Relaxed surfaces of Ni2ZnB (C2/m)

Miller indices refer to the conventional cell with roughly a = 9.6 Å, b = 2.9 Å, c = 6.0 Å, beta = 93.0°. A slab's termination, or an adsorbate's site, needn't be the most stable one. Unless it was free, the lattice is the bulk crystal's, which may come from another functional.

A (001) slab with Zn2 beyond the crystal's formula (B4Ni8Zn6), relaxed in r2SCAN:
18
Lattice="2.8181 0 0 -1.409 4.7226 0 0 0 26.23" pbc="T T F"
Zn 1.409 1.312 7.033
Zn 0 3.477 7.341
Ni 0 0.253 8.938
Ni 1.409 2.451 9.198
B 0 3.686 9.867
B 1.409 0.725 10.443
Ni 0 1.963 11.128
Ni 1.409 4.149 11.322
Zn 1.409 0.948 12.923
Zn 0 3.181 13.307
Ni 1.409 4.702 14.908
Ni 1.409 2.166 15.102
B 0 3.404 15.787
B 1.409 0.443 16.363
Ni 0 1.678 17.032
Ni 1.409 3.876 17.292
Zn 1.409 0.652 18.889
Zn 0 2.817 19.197

A (001) slab with Zn2 beyond the crystal's formula (B8Ni16Zn10), relaxed in r2SCAN:
34
Lattice="2.8181 0 0 0 9.4451 0 0 0 26.23" pbc="T T F"
Zn 0 6.06 7.045
Zn 0 3.46 7.447
Zn 1.409 8.27 7.434
Ni 0 0.25 9.002
Ni 1.409 4.999 8.97
Ni 1.409 2.439 9.128
Ni 0 7.174 9.224
B 0 3.67 9.87
B 1.409 8.425 9.888
B 1.409 0.733 10.426
B 0 5.441 10.468
Ni 0 1.968 11.092
Ni 1.409 6.685 11.145
Ni 1.409 4.137 11.327
Ni 0 8.865 11.353
Zn 1.409 0.953 12.903
Zn 0 5.675 12.93
Zn 0 3.177 13.3
Zn 1.409 7.898 13.327
Ni 1.409 4.715 14.903
Ni 0 9.431 14.877
Ni 1.409 2.167 15.085
Ni 0 6.884 15.138
B 0 3.41 15.762
B 1.409 8.119 15.804
B 1.409 0.427 16.342
B 0 5.181 16.36
Ni 0 1.678 17.006
Ni 1.409 6.413 17.102
Ni 0 8.602 17.228
Ni 1.409 3.853 17.26
Zn 1.409 0.582 18.796
Zn 0 5.392 18.783
Zn 0 2.792 19.185

A (001) slab with Ni4Zn6 beyond the crystal's formula (B6Ni16Zn12), relaxed in r2SCAN:
34
Lattice="4.9283 0 0 1.6114 5.4008 0 0 0 26.23" pbc="T T F"
Zn 1.732 0.978 7.145
Zn 2.551 3.634 7.162
Zn 4.211 1.686 7.472
Zn 5.041 4.38 7.51
Ni 1.149 2.615 9.031
Ni 1.945 5.298 8.99
Ni 2.815 0.576 9.275
Ni 3.659 3.383 9.285
B 4.386 1.631 9.914
B 1.112 1.13 10.49
B 1.913 3.852 10.459
Ni 2.721 2.134 11.131
Ni 3.48 4.842 11.183
Ni 4.372 0.105 11.321
Ni 5.228 2.905 11.335
Zn 1.307 1.092 12.932
Zn 2.11 3.774 12.943
Zn 3.861 1.797 13.287
Zn 4.664 4.478 13.298
Ni 4.916 0.064 14.909
Ni 5.671 2.666 14.895
Ni 2.491 0.728 15.047
Ni 3.25 3.437 15.098
B 4.859 4.441 15.74
B 4.058 1.718 15.771
B 1.585 3.939 16.316
Ni 2.312 2.188 16.945
Ni 3.156 4.995 16.955
Ni 4.026 0.272 17.24
Ni 4.822 2.956 17.199
Zn 0.929 1.19 18.72
Zn 1.76 3.885 18.758
Zn 3.42 1.936 19.068
Zn 4.238 4.593 19.084
